Relaxed point defects in Mg12SbTe10I (Pmm2)

Each is one defect in a periodic cell, named by the atoms that it adds and removes. Nearby atoms may have rearranged, and its site needn't be the most stable one. Unless it was free, the lattice is the bulk crystal's, which may come from another functional.

One Te vacancy (I4Mg48Sb4Te39, charge +2), relaxed in r2SCAN+rVV10:
95
Lattice="0 9.203 0 -9.1368 4.6015 0 0 0 38.0058" pbc="T T T"
Sb -4.546 2.294 1.502
Sb -0.024 2.306 1.504
Sb -4.547 6.919 1.502
Sb -0.024 6.881 1.504
Mg -2.286 2.3 3.315
Mg -6.853 6.916 3.282
Mg -2.286 6.902 3.315
Mg -6.853 11.488 3.282
Te -6.851 4.6 4.785
Te -2.286 4.601 4.835
Te -6.853 9.202 4.82
Te -2.283 9.203 4.836
Mg -9.123 4.602 6.474
Mg -4.581 4.598 6.476
Mg 0.001 4.602 6.488
Mg -4.57 9.201 6.488
Te -9.13 6.898 8.027
Te -4.575 6.896 8.028
Te -9.132 11.508 8.027
Te -4.576 11.505 8.029
Mg -2.284 2.301 9.658
Mg -6.853 6.901 9.676
Mg -2.285 6.903 9.658
Mg -6.855 11.503 9.676
Te -6.853 4.6 11.245
Te -2.284 4.602 11.224
Te -6.853 9.202 11.244
Te -2.287 9.203 11.226
Mg -4.56 4.604 12.851
Mg -0.007 4.601 12.851
Mg -4.563 9.205 12.852
Mg -0.009 9.202 12.851
Te -4.559 2.303 14.443
Te -0.011 2.3 14.442
Te -4.558 6.904 14.443
Te -0.011 6.901 14.442
Mg -6.853 6.9 16.018
Mg -6.854 11.503 16.018
Mg -2.285 2.301 16.053
Mg -2.285 6.903 16.054
Te -6.854 4.6 17.629
Te -6.855 9.201 17.625
Te -2.293 4.601 17.671
Te -2.28 9.204 17.673
Mg -9.116 4.604 19.229
Mg -4.593 4.599 19.23
Mg -9.122 9.205 19.217
Mg -4.587 9.201 19.217
Te -9.103 6.911 20.863
Te -4.605 6.906 20.862
Te -9.102 11.5 20.863
Te -4.605 11.495 20.864
Mg -2.285 2.301 22.355
Mg -2.285 6.902 22.353
Mg -6.853 6.917 22.475
Mg -6.854 11.489 22.477
Te -2.302 4.602 23.997
Te -2.267 9.201 23.995
Te -6.853 4.603 24.13
Te -6.852 9.202 24.2
Mg -4.528 4.599 25.607
Mg -0.101 4.602 25.625
Mg -4.467 9.2 25.625
Mg -0.042 9.202 25.607
Te -4.427 2.317 27.311
Te -0.145 2.281 27.31
Te -4.428 6.88 27.313
Te -0.143 6.921 27.312
Mg -6.856 7.274 28.409
Mg -6.853 11.131 28.41
Mg -2.285 2.298 29.134
Mg -2.285 6.899 29.132
Te -6.853 9.202 30.374
Te -2.448 4.6 30.727
Te -2.12 9.199 30.725
Mg -9.123 9.211 31.935
Mg -4.582 9.191 31.932
Mg -3.301 4.591 33.427
Mg -1.271 9.208 33.428
I -9.024 7 33.599
I -4.698 6.975 33.589
I -9.002 11.429 33.587
I -4.682 11.402 33.597
Te -6.854 4.598 36.206
Te -2.324 4.603 36.164
Te -6.854 9.2 36.217
Te -2.246 9.2 36.167
Mg -2.285 2.3 37.81
Mg -6.854 6.898 37.804
Mg -2.285 6.901 37.813
Mg -6.854 11.503 37.804
Mg -9.09 4.596 37.938
Mg -4.617 4.604 37.936
Mg -9.091 9.198 37.903
Mg -4.617 9.206 37.903

One Te vacancy (I4Mg48Sb4Te39, charge +1, atomic moments summing to 0.3 μB), relaxed in r2SCAN+rVV10:
95
Lattice="0 9.203 0 -9.1368 4.6015 0 0 0 38.0058" pbc="T T T"
Sb -4.553 2.292 1.517
Sb -0.018 2.307 1.519
Sb -4.553 6.922 1.519
Sb -0.017 6.881 1.52
Mg -2.286 2.3 3.296
Mg -6.854 6.915 3.27
Mg -2.285 6.902 3.297
Mg -6.853 11.49 3.27
Te -6.852 4.602 4.798
Te -2.287 4.6 4.838
Te -6.853 9.203 4.827
Te -2.283 9.203 4.838
Mg -9.127 4.602 6.467
Mg -4.579 4.6 6.468
Mg 0 4.602 6.477
Mg -4.569 9.201 6.478
Te -9.132 6.899 8.029
Te -4.575 6.897 8.031
Te -9.133 11.506 8.03
Te -4.574 11.505 8.03
Mg -2.284 2.301 9.66
Mg -6.854 6.901 9.674
Mg -2.285 6.903 9.661
Mg -6.854 11.503 9.673
Te -6.854 4.6 11.244
Te -2.285 4.602 11.229
Te -6.854 9.202 11.243
Te -2.287 9.203 11.23
Mg -4.564 4.603 12.863
Mg -0.006 4.6 12.863
Mg -4.565 9.204 12.864
Mg -0.007 9.202 12.863
Te -4.563 2.302 14.445
Te -0.007 2.3 14.443
Te -4.563 6.903 14.445
Te -0.007 6.901 14.442
Mg -6.854 6.901 16.049
Mg -6.854 11.5 16.048
Mg -2.284 2.301 16.068
Mg -2.284 6.903 16.068
Te -6.854 4.598 17.633
Te -6.852 9.2 17.637
Te -2.286 4.602 17.659
Te -2.285 9.204 17.658
Mg -9.125 4.604 19.251
Mg -4.582 4.599 19.251
Mg -9.128 9.205 19.254
Mg -4.578 9.201 19.254
Te -4.589 6.898 20.849
Te -9.115 11.508 20.85
Te -4.589 11.503 20.85
Te -9.114 6.902 20.851
Mg -2.284 2.3 22.41
Mg -2.284 6.901 22.41
Mg -6.851 6.916 22.479
Mg -6.853 11.489 22.479
Te -2.238 4.6 24.005
Te -2.33 9.203 24.004
Te -6.854 4.601 24.1
Te -6.854 9.202 24.122
Mg -4.502 4.627 25.597
Mg -0.069 9.175 25.598
Mg -0.028 4.57 25.725
Mg -4.542 9.232 25.724
Te -0.165 2.201 27.298
Te -4.405 2.398 27.297
Te -4.396 6.871 27.284
Te -0.175 6.931 27.285
Mg -6.859 7.687 28.098
Mg -6.848 10.717 28.098
Mg -2.285 2.3 29.089
Mg -2.286 6.902 29.09
Te -6.853 9.202 30.471
Te -2.402 4.602 30.712
Te -2.168 9.201 30.713
Mg -4.616 9.189 31.949
Mg -9.091 9.215 31.95
Mg -3.26 4.591 33.359
Mg -1.313 9.21 33.36
I -9.102 7 33.672
I -4.628 6.973 33.666
I -9.079 11.433 33.664
I -4.611 11.403 33.673
Te -6.854 4.598 36.22
Te -2.327 4.606 36.204
Te -6.855 9.199 36.225
Te -2.24 9.2 36.206
Mg -2.285 2.301 37.815
Mg -6.854 6.899 37.8
Mg -2.285 6.902 37.821
Mg -6.854 11.501 37.8
Mg -9.09 4.596 37.944
Mg -4.616 4.605 37.943
Mg -9.1 9.198 37.902
Mg -4.607 9.205 37.9

One Sb vacancy (I4Mg48Sb3Te40, charge -1), relaxed in r2SCAN+rVV10:
95
Lattice="0 9.203 0 -9.1368 4.6015 0 0 0 38.0058" pbc="T T T"
Mg -2.357 2.211 0.029
Mg -6.78 6.996 0.027
Mg -4.567 4.602 0.125
Mg -0.136 0.347 0.603
Mg -8.998 8.86 0.606
Sb -4.453 6.985 1.64
Sb -4.681 11.423 1.641
Sb -9.136 11.506 1.827
Mg -2.122 1.94 2.926
Mg -7.009 7.264 2.926
Mg -2.306 6.79 3.397
Mg -6.829 11.617 3.397
Te -2.258 4.326 4.723
Te -6.878 4.878 4.724
Te -2.27 9.139 4.922
Te -6.867 9.268 4.921
Mg -4.568 4.601 6.26
Mg -9.075 4.625 6.394
Mg -0.062 4.576 6.394
Mg -4.569 9.203 6.45
Te -4.593 2.349 8.004
Te -4.546 6.853 8.003
Te 0 6.901 8.001
Te -0.001 2.3 8.061
Mg -2.308 2.314 9.583
Mg -6.83 6.886 9.583
Mg -2.276 6.909 9.584
Mg -6.863 11.495 9.585
Te -6.86 4.59 11.222
Te -2.28 4.61 11.22
Te -6.845 9.193 11.211
Te -2.295 9.21 11.211
Mg -4.569 4.6 12.794
Mg -9.13 9.198 12.794
Mg -4.57 9.202 12.802
Mg -0.01 9.205 12.795
Te -4.569 2.301 14.421
Te -0.001 2.3 14.422
Te -4.57 6.899 14.421
Te -0.002 6.9 14.417
Mg -2.286 2.303 16.013
Mg -6.854 6.899 16.013
Mg -2.285 6.902 16.01
Mg -6.855 11.502 16.009
Te -6.855 4.598 17.626
Te -2.285 4.604 17.626
Te -6.854 9.201 17.624
Te -2.285 9.204 17.624
Mg -4.57 4.601 19.23
Mg 0 4.602 19.229
Mg -4.569 9.203 19.228
Mg -0.002 9.202 19.229
Te -4.568 2.3 20.833
Te 0 2.301 20.83
Te -4.569 6.903 20.833
Te 0 6.902 20.832
Mg -6.854 6.902 22.45
Mg -2.282 2.301 22.45
Mg -2.283 6.904 22.45
Mg -6.853 11.503 22.45
Te -6.855 4.601 24.044
Te -2.28 4.602 24.044
Te -6.856 9.203 24.045
Te -2.279 9.204 24.046
Mg -9.134 4.602 25.68
Mg -4.568 4.602 25.667
Mg -0.001 4.602 25.679
Mg -4.568 9.204 25.666
Te -4.567 2.302 27.247
Te -4.569 6.904 27.247
Te 0.001 2.301 27.263
Te 0.001 6.903 27.262
Mg -2.29 2.297 28.896
Mg -6.845 6.91 28.897
Mg -2.291 6.909 28.895
Mg -6.845 11.503 28.895
Te -6.848 4.604 30.457
Te -2.285 4.604 30.454
Te -6.825 9.208 30.473
Te -2.309 9.204 30.473
Mg -4.566 4.603 32.095
Mg -9.126 9.208 32.08
Mg -0.009 9.206 32.081
Mg -4.567 9.206 32.16
I -0.001 2.305 33.574
I -4.56 6.879 33.649
I -0.003 6.906 33.586
I -4.571 2.329 33.651
Te -6.962 9.21 36.359
Te -2.171 9.2 36.361
Te -2.091 4.535 36.609
Te -7.041 4.67 36.608
Mg -4.567 9.204 37.882
Mg -2.143 6.942 37.99
Mg -6.99 11.466 37.992

One Sb vacancy (I4Mg48Sb3Te40, charge +2, atomic moments summing to 0.3 μB), relaxed in r2SCAN+rVV10:
95
Lattice="0 9.203 0 -9.1368 4.6015 0 0 0 38.0058" pbc="T T T"
Sb -4.533 2.296 1.472
Sb -4.603 6.908 1.472
Sb 0 6.903 1.498
Mg -2.294 6.905 3.225
Mg -6.842 11.502 3.226
Mg -2.863 2.305 3.681
Mg -6.273 6.897 3.68
Te -6.85 4.538 4.882
Te -2.286 4.665 4.881
Te -2.287 9.146 4.877
Te -6.85 9.26 4.877
Mg -0.002 0.004 6.572
Mg -4.568 4.602 6.604
Mg -9.135 9.199 6.572
Mg -4.569 9.203 6.601
Te -4.55 2.301 8.109
Te 0 2.301 8.083
Te -4.587 6.903 8.109
Te 0 6.902 8.085
Mg -2.267 2.303 9.777
Mg -6.87 6.9 9.777
Mg -2.279 6.905 9.758
Mg -6.858 11.502 9.758
Te -6.857 4.593 11.296
Te -2.281 4.61 11.296
Te -6.858 9.206 11.295
Te -2.28 9.2 11.295
Mg -4.569 4.601 12.938
Mg -0.001 4.606 12.947
Mg -4.569 9.203 12.936
Mg 0 9.198 12.947
Te -4.568 2.3 14.485
Te 0 2.301 14.489
Te -4.57 6.902 14.485
Te 0 6.902 14.499
Mg -2.285 2.301 16.117
Mg -6.852 6.902 16.117
Mg -2.289 6.903 16.12
Mg -6.848 11.503 16.12
Te -6.851 4.602 17.685
Te -2.286 4.601 17.685
Te -6.852 9.202 17.686
Te -2.287 9.204 17.686
Mg -0.001 0 19.295
Mg -4.569 4.602 19.299
Mg -0.001 4.602 19.295
Mg -4.569 9.203 19.3
Te -4.568 2.301 20.877
Te 0.001 2.301 20.872
Te -4.569 6.903 20.877
Te -0.001 6.903 20.872
Mg -2.282 2.303 22.473
Mg -6.854 6.903 22.474
Mg -2.283 6.904 22.473
Mg -6.854 11.504 22.472
Te -6.854 4.602 24.066
Te -2.282 4.604 24.065
Te -6.853 9.204 24.066
Te -2.283 9.205 24.066
Mg 0 0 25.657
Mg -4.568 4.602 25.653
Mg -9.136 9.205 25.658
Mg -4.568 9.204 25.654
Te -4.571 2.302 27.264
Te 0.001 2.302 27.266
Te -4.565 6.902 27.264
Te 0 6.903 27.269
Mg -2.286 2.302 28.834
Mg -6.85 6.903 28.834
Mg -2.285 6.901 28.841
Mg -6.851 11.508 28.841
Te -6.847 4.608 30.462
Te -2.288 4.598 30.463
Te -6.852 9.202 30.457
Te -2.282 9.207 30.458
Mg -9.135 4.605 31.994
Mg -4.568 4.602 32.001
Mg 0.001 4.6 31.994
Mg -4.567 9.204 31.988
I -9.135 6.903 33.605
I -4.55 6.908 33.612
I 0 6.903 33.594
I -4.584 11.5 33.611
Te -6.839 4.599 36.177
Te -2.297 4.605 36.179
Te -6.846 9.215 36.178
Te -2.291 9.193 36.179
Mg -2.276 2.299 37.688
Mg -6.86 6.905 37.686
Mg -0.001 4.608 37.77
Mg -2.284 6.901 37.753
Mg -6.852 11.507 37.754
Mg -9.134 13.799 37.768
Mg -4.568 4.602 37.875
Mg -4.568 9.203 37.866

One Mg vacancy (I4Mg47Sb4Te40, charge -2), relaxed in r2SCAN+rVV10:
95
Lattice="0 9.203 0 -9.1368 4.6015 0 0 0 38.0058" pbc="T T T"
Sb -9.046 11.512 1.519
Sb -4.656 11.5 1.517
Sb -0.111 2.299 1.715
Sb -4.452 6.914 1.716
Mg -6.85 6.903 3.074
Mg -2.402 2.296 3.241
Mg -2.162 6.914 3.242
Mg -6.851 11.506 3.215
Te -6.846 4.624 4.877
Te -2.282 4.605 4.939
Te -6.853 9.184 4.876
Te -2.281 9.208 4.956
Mg -9.111 4.629 6.429
Mg -4.581 4.623 6.426
Mg -9.119 9.182 6.424
Mg -4.589 9.179 6.43
Te -9.124 6.907 8.138
Te -4.578 6.9 8.137
Te -9.127 11.505 8.096
Te -4.576 11.504 8.099
Mg -2.294 2.304 9.637
Mg -2.271 6.906 9.635
Mg -6.853 11.502 9.64
Mg -6.851 6.901 9.68
Te -6.854 4.59 11.317
Te -2.283 4.607 11.304
Te -6.851 9.212 11.318
Te -2.283 9.207 11.303
Mg -4.564 4.601 12.858
Mg -0.004 4.603 12.861
Mg -4.562 9.204 12.86
Mg -0.005 9.202 12.862
Te -4.564 2.302 14.497
Te -0.002 2.301 14.498
Te -4.567 6.902 14.496
Te -0.006 6.902 14.502
Mg -2.284 2.301 16.072
Mg -6.852 6.903 16.065
Mg -2.287 6.902 16.073
Mg -6.852 11.504 16.064
Te -6.851 4.602 17.679
Te -2.285 4.601 17.687
Te -6.851 9.204 17.68
Te -2.284 9.203 17.686
Mg -9.135 4.601 19.273
Mg -4.57 4.601 19.274
Mg -9.134 9.203 19.274
Mg -4.57 9.203 19.274
Te 0.001 2.301 20.867
Te -4.569 6.901 20.865
Te 0.001 6.902 20.867
Te -4.569 11.503 20.865
Mg -2.285 2.3 22.48
Mg -6.852 6.903 22.482
Mg -2.285 6.901 22.48
Mg -6.852 11.504 22.482
Te -6.853 4.602 24.054
Te -2.284 4.6 24.053
Te -6.853 9.204 24.054
Te -2.284 9.202 24.053
Mg -4.568 4.601 25.693
Mg -0.001 4.601 25.692
Mg -4.568 9.203 25.693
Mg -0.001 9.202 25.693
Te -4.567 2.301 27.246
Te -0.001 2.301 27.243
Te -4.566 6.902 27.244
Te -0.001 6.902 27.244
Mg -2.283 2.301 28.914
Mg -6.853 6.902 28.907
Mg -2.283 6.9 28.914
Mg -6.853 11.504 28.909
Te -6.851 4.602 30.44
Te -2.284 4.6 30.446
Te -6.853 9.202 30.44
Te -2.283 9.201 30.442
Mg -4.571 4.6 32.12
Mg -9.134 9.202 32.122
Mg -4.569 9.204 32.116
Mg -9.135 13.801 32.119
I -4.566 2.299 33.567
I -0.007 2.297 33.564
I -4.553 6.904 33.563
I -9.127 11.501 33.57
Te -6.843 4.69 36.226
Te -6.856 9.126 36.223
Te -2.28 9.205 36.34
Te -2.281 4.605 36.354
Mg -6.85 11.509 37.542
Mg -2.315 2.3 37.93
Mg -2.249 6.91 37.932
Mg -8.984 4.746 37.986
Mg -4.712 4.745 38
Mg -8.986 9.068 37.999
Mg -4.716 9.066 37.983

One interstitial I atom (I5Mg48Sb4Te40, charge -1), relaxed in r2SCAN+rVV10:
97
Lattice="0 9.203 0 -9.1368 4.6015 0 0 0 38.0058" pbc="T T T"
Mg -2.275 2.209 0.043
Mg -6.85 6.775 0.011
Mg -2.284 6.811 0.042
Mg -0.016 4.484 0.093
Mg -4.544 9.088 0.087
Mg -6.852 11.305 0.13
Mg -4.574 4.463 0.263
Mg -9.126 13.665 0.272
Sb -0.024 6.723 1.837
Sb -9.127 6.826 1.796
Sb -4.57 6.828 1.789
Sb -4.542 11.327 1.831
Mg -6.846 6.906 3.449
Mg -2.259 2.195 3.474
Mg -2.309 6.794 3.474
Mg -6.849 11.471 3.47
Te -6.85 4.587 5.029
Te -2.297 4.501 5.065
Te -2.272 9.104 5.06
Te -6.851 9.18 5.07
Mg -4.582 4.56 6.621
Mg -0.007 4.566 6.619
Mg -4.559 9.168 6.621
Mg -9.123 13.765 6.615
Te -0.001 2.264 8.2
Te -4.57 6.866 8.202
Te -9.135 11.469 8.203
Te -4.572 11.468 8.208
Mg -2.284 2.287 9.776
Mg -6.855 6.878 9.774
Mg -2.285 6.888 9.774
Mg -6.856 11.473 9.78
Te -6.855 4.577 11.345
Te -2.283 4.589 11.348
Te -2.287 9.189 11.347
Te -6.856 9.175 11.351
Mg -4.57 4.595 12.929
Mg -0.002 4.593 12.937
Mg -4.57 9.195 12.934
Mg -0.001 9.196 12.931
Te -9.135 6.893 14.496
Te -4.568 6.894 14.493
Te -9.135 11.499 14.495
Te -4.568 11.499 14.492
Mg -2.284 2.304 16.09
Mg -6.851 6.9 16.091
Mg -2.283 6.907 16.09
Mg -6.851 11.505 16.092
Te -6.852 4.602 17.646
Te -2.278 4.608 17.642
Te -6.851 9.203 17.642
Te -2.287 9.209 17.643
Mg -4.562 4.616 19.25
Mg -0.004 0.014 19.25
Mg -9.131 9.217 19.252
Mg -4.571 9.216 19.253
Te -4.565 2.317 20.793
Te -9.133 6.918 20.794
Te -4.568 6.918 20.795
Te -0.001 6.919 20.794
Mg -2.28 2.327 22.41
Mg -6.852 6.932 22.415
Mg -2.286 6.927 22.413
Mg -6.851 11.562 22.404
Te -2.323 4.629 23.941
Te -2.25 9.233 23.939
Te -6.855 9.255 23.915
Te -6.854 4.645 23.967
Mg -0.016 4.672 25.513
Mg -4.556 9.277 25.514
Mg -9.126 4.658 25.614
Mg -4.584 4.66 25.618
Te -4.567 2.327 27.095
Te -0.009 2.409 27.065
Te -0.018 6.926 27.089
Te -4.57 7.014 27.069
Mg -2.279 2.51 28.719
Mg -6.861 6.951 28.681
Mg -2.301 7.115 28.717
Mg -6.864 11.417 28.709
Te -6.857 4.586 30.044
Te -2.46 4.825 30.219
Te -2.127 9.425 30.222
Te -6.863 9.165 30.365
Mg -0.154 4.826 31.827
Mg -4.427 9.384 31.835
Mg -4.773 4.927 32.006
Mg -8.938 4.959 32.003
I -1.055 2.701 33.311
I -3.499 7.267 33.31
I -4.87 11.614 33.378
I -8.847 11.656 33.38
I -6.849 6.094 33.479
Te -6.851 9.078 36.438
Te -2.344 4.522 36.498
Te -2.211 9.127 36.497
Te -6.853 4.378 36.636

One interstitial Te atom (I4Mg48Sb4Te41, charge -2), loosely relaxed in r2SCAN+rVV10:
97
Lattice="0 9.203 0 -9.1368 4.6015 0 0 0 38.0058" pbc="T T T"
Mg -6.724 11.563 0.049
Mg -2.187 2.41 0.188
Mg -8.911 4.844 0.211
Mg -2.127 7.096 0.278
Mg -4.518 9.18 0.28
Mg -4.506 4.842 0.366
Mg -8.973 9.204 0.456
Sb -4.52 2.382 1.832
Sb -8.912 11.682 1.866
Sb -9.126 6.935 1.998
Sb -4.359 7.041 2.017
Mg -6.748 6.998 3.372
Mg -2.256 2.302 3.539
Mg -2.082 6.964 3.552
Mg -6.709 11.612 3.551
Te -2.181 4.635 5.147
Te -6.733 4.73 5.126
Te -6.757 9.266 5.108
Te -2.185 9.241 5.214
Mg -9.026 9.238 6.644
Mg -9.003 4.679 6.663
Mg -4.467 4.682 6.657
Mg -4.503 9.228 6.667
Te -4.487 2.354 8.257
Te -9.034 6.961 8.296
Te -4.491 6.951 8.311
Te -9.038 11.552 8.254
Mg -2.206 2.335 9.79
Mg -6.77 6.932 9.845
Mg -2.179 6.94 9.796
Mg -6.765 11.533 9.798
Te -6.78 4.617 11.418
Te -2.203 4.633 11.395
Te -6.775 9.242 11.419
Te -2.201 9.239 11.398
Mg -4.485 4.615 12.948
Mg -9.067 4.611 12.966
Mg -9.068 9.214 12.961
Mg -4.483 9.22 12.953
Te -4.493 2.316 14.533
Te -9.075 6.912 14.542
Te -4.495 6.914 14.528
Te -9.077 11.51 14.545
Mg -2.221 2.299 16.117
Mg -6.78 6.898 16.099
Mg -2.224 6.893 16.116
Mg -6.781 11.497 16.1
Te -6.805 4.593 17.657
Te -2.241 4.594 17.679
Te -6.796 9.195 17.661
Te -2.244 9.195 17.669
Mg -9.092 13.776 19.248
Mg -4.535 4.572 19.263
Mg -9.081 9.171 19.252
Mg -4.524 9.175 19.27
Te -9.119 6.868 20.789
Te -4.556 6.868 20.802
Te -9.094 11.473 20.781
Te -4.553 11.476 20.806
Mg -2.265 2.257 22.413
Mg -2.246 6.824 22.378
Mg -6.848 6.856 22.413
Mg -6.834 11.459 22.428
Te -6.828 4.561 23.94
Te -2.253 4.554 23.938
Te -2.28 9.127 23.879
Te -6.903 9.151 23.939
Mg -4.58 9.105 25.489
Mg -0.011 9.135 25.516
Mg -0.018 4.524 25.649
Mg -4.535 4.573 25.573
Te -4.505 11.407 26.961
Te -0.022 2.172 27.09
Te -4.604 6.871 27.071
Te -0.025 6.881 27.068
Mg -6.776 11.351 28.572
Mg -2.313 2.239 28.719
Mg -2.316 6.986 28.704
Mg -6.879 6.714 28.764
Te -2.409 4.622 30.042
Te -7.069 9.099 30.057
Te -6.719 4.349 30.17
Te -2.387 9.213 30.364
Mg -4.883 9.015 31.782
Mg -9.055 13.612 31.821
Mg -4.491 4.156 32.03
Mg -0.357 4.331 32.014
Te -8.165 6.703 32.937
I -5.765 11.069 33.308
I -0.377 6.803 33.354
I -2.448 3.156 33.548
I -4.255 6.858 33.504
Mg -6.638 6.957 35.07
Te -6.655 4.634 36.547
Te -2.171 9.326 36.594
Te -6.808 9.196 36.668
Te -2.13 4.803 36.797

One interstitial Te atom (I4Mg48Sb4Te41, charge -1, atomic moments summing to 0.6 μB), relaxed in r2SCAN+rVV10:
97
Lattice="0 9.203 0 -9.1368 4.6015 0 0 0 38.0058" pbc="T T T"
Mg -6.739 11.551 0.127
Mg -2.199 2.399 0.193
Mg -8.922 4.813 0.176
Mg -4.548 9.186 0.241
Mg -2.16 7.115 0.289
Mg -4.544 4.829 0.395
Mg -8.99 9.21 0.432
Sb -4.525 2.362 1.832
Sb -9.103 6.92 1.932
Sb -8.938 11.675 1.855
Sb -4.404 7.061 1.986
Mg -6.767 7.005 3.408
Mg -2.215 2.291 3.532
Mg -2.128 6.96 3.556
Mg -6.725 11.605 3.574
Te -2.18 4.625 5.113
Te -6.737 4.727 5.114
Te -6.77 9.267 5.111
Te -2.18 9.236 5.19
Mg -9.006 4.669 6.676
Mg -4.461 4.669 6.657
Mg -9.042 9.236 6.663
Mg -4.498 9.231 6.672
Te -4.484 2.351 8.249
Te -4.483 6.944 8.288
Te -9.038 6.955 8.29
Te -9.042 11.548 8.254
Mg -2.205 2.335 9.803
Mg -6.762 6.928 9.838
Mg -2.184 6.942 9.808
Mg -6.762 11.53 9.803
Te -6.776 4.616 11.411
Te -2.206 4.634 11.395
Te -6.771 9.236 11.41
Te -2.203 9.24 11.401
Mg -9.063 4.613 12.963
Mg -4.487 4.615 12.954
Mg -9.063 9.216 12.956
Mg -4.486 9.219 12.959
Te -4.502 2.315 14.539
Te -9.076 6.914 14.54
Te -4.504 6.914 14.535
Te -9.079 11.512 14.542
Mg -2.223 2.298 16.106
Mg -6.789 6.897 16.099
Mg -2.227 6.894 16.107
Mg -6.791 11.496 16.099
Te -6.811 4.593 17.669
Te -2.243 4.593 17.679
Te -6.805 9.194 17.672
Te -2.243 9.196 17.672
Mg -9.092 9.172 19.245
Mg -9.097 13.778 19.244
Mg -4.534 4.572 19.25
Mg -4.525 9.175 19.253
Te -9.119 6.87 20.806
Te -4.553 6.87 20.811
Te -9.11 11.473 20.799
Te -4.547 11.474 20.814
Mg -2.263 2.26 22.4
Mg -2.259 6.838 22.383
Mg -6.841 6.86 22.396
Mg -6.836 11.461 22.394
Te -6.832 4.556 23.944
Te -2.286 9.141 23.92
Te -6.891 9.161 23.944
Te -2.262 4.555 23.962
Mg -4.551 4.554 25.549
Mg -4.587 9.134 25.493
Mg 0 9.128 25.502
Mg -0.004 4.539 25.604
Te -4.558 11.422 27.035
Te -0.014 2.187 27.082
Te -4.62 6.867 27.067
Te -0.016 6.878 27.101
Mg -6.821 11.406 28.647
Mg -2.301 2.234 28.668
Mg -6.886 6.735 28.714
Mg -2.341 6.957 28.653
Te -2.359 4.603 30.057
Te -7.006 9.091 30.13
Te -6.691 4.438 30.266
Te -2.339 9.197 30.33
Mg -4.756 9.079 31.766
Mg -9.061 13.512 31.777
Mg -0.215 4.472 31.889
Mg -4.36 4.132 32.013
Te -8.371 6.675 33.035
I -5.594 11.147 33.322
I -4.424 6.782 33.426
I -0.363 6.796 33.421
I -2.209 3.122 33.626
Mg -6.699 6.925 35.217
Te -6.655 4.548 36.489
Te -6.838 9.259 36.578
Te -2.189 9.324 36.556
Te -2.184 4.815 36.807

One interstitial Sb atom (I4Mg48Sb5Te40, charge +1), relaxed in r2SCAN+rVV10:
97
Lattice="0 9.203 0 -9.1368 4.6015 0 0 0 38.0058" pbc="T T T"
Sb -4.595 2.428 1.515
Sb -9.12 6.783 1.508
Sb -6.879 4.605 1.636
Sb -4.687 6.936 1.563
Sb -9.024 11.466 1.557
Mg -2.286 2.301 3.313
Mg -2.286 6.901 3.294
Mg -6.865 6.771 3.645
Mg -6.83 11.615 3.632
Te -2.286 4.606 4.863
Te -2.282 9.198 4.86
Te -6.854 9.195 4.962
Te -6.85 4.587 5.4
Mg -0.035 4.601 6.578
Mg -4.534 9.196 6.576
Mg -4.427 4.602 6.741
Mg -0.139 9.191 6.735
Te -0.052 2.339 8.172
Te -4.516 6.947 8.185
Te -0.054 6.85 8.186
Te -4.513 11.455 8.177
Mg -6.856 6.903 9.752
Mg -6.851 11.492 9.751
Mg -2.281 2.297 9.863
Mg -2.285 6.9 9.871
Te -6.854 4.595 11.294
Te -6.855 9.198 11.311
Te -2.299 4.596 11.39
Te -2.27 9.203 11.392
Mg -9.103 4.601 12.972
Mg -4.603 4.599 12.969
Mg -9.12 9.203 12.964
Mg -4.589 9.201 12.962
Te -9.122 6.904 14.517
Te -4.581 6.902 14.514
Te -9.123 11.502 14.516
Te -4.581 11.5 14.515
Mg -2.284 2.299 16.113
Mg -6.851 6.905 16.141
Mg -2.285 6.901 16.114
Mg -6.852 11.5 16.141
Te -6.853 4.601 17.697
Te -2.286 4.6 17.679
Te -6.852 9.203 17.704
Te -2.286 9.201 17.679
Mg -4.564 4.602 19.29
Mg -0.008 4.601 19.292
Mg -4.562 9.203 19.293
Mg -0.006 9.203 19.29
Te -4.567 2.302 20.864
Te -0.003 2.3 20.866
Te -4.566 6.902 20.865
Te -0.003 6.903 20.866
Mg -2.285 2.3 22.463
Mg -6.853 6.902 22.456
Mg -2.285 6.902 22.463
Mg -6.853 11.505 22.456
Te -6.853 4.602 24.047
Te -6.853 9.204 24.044
Te -2.284 4.6 24.054
Te -2.284 9.203 24.054
Mg -9.134 4.6 25.635
Mg -4.571 4.601 25.635
Mg -9.133 9.201 25.632
Mg -4.572 9.203 25.633
Te -9.131 6.901 27.235
Te -4.574 6.903 27.236
Te -9.13 11.5 27.234
Te -4.574 11.502 27.236
Mg -2.284 2.301 28.798
Mg -6.852 6.903 28.818
Mg -2.283 6.902 28.798
Mg -6.853 11.503 28.818
Te -6.853 4.602 30.431
Te -2.294 4.602 30.397
Te -6.853 9.203 30.431
Te -2.272 9.203 30.397
Mg -4.547 9.205 31.947
Mg -0.004 0.006 31.97
Mg -4.563 4.598 31.969
Mg -0.021 4.602 31.95
I -4.48 2.29 33.541
I -0.08 2.312 33.544
I -4.507 6.914 33.527
I -0.061 6.897 33.53
Te -6.845 4.603 35.757
Te -6.849 9.205 36.112
Te -2.433 9.156 36.248
Te -2.149 4.648 36.25
Mg -6.849 6.812 37.493
Mg -6.853 11.597 37.494
Mg -4.598 4.639 37.581
Mg -9.111 13.77 37.555
Mg -2.289 2.299 37.753
Mg -2.288 6.903 37.9
Mg -8.996 9.164 37.916
Mg -4.713 9.243 37.938
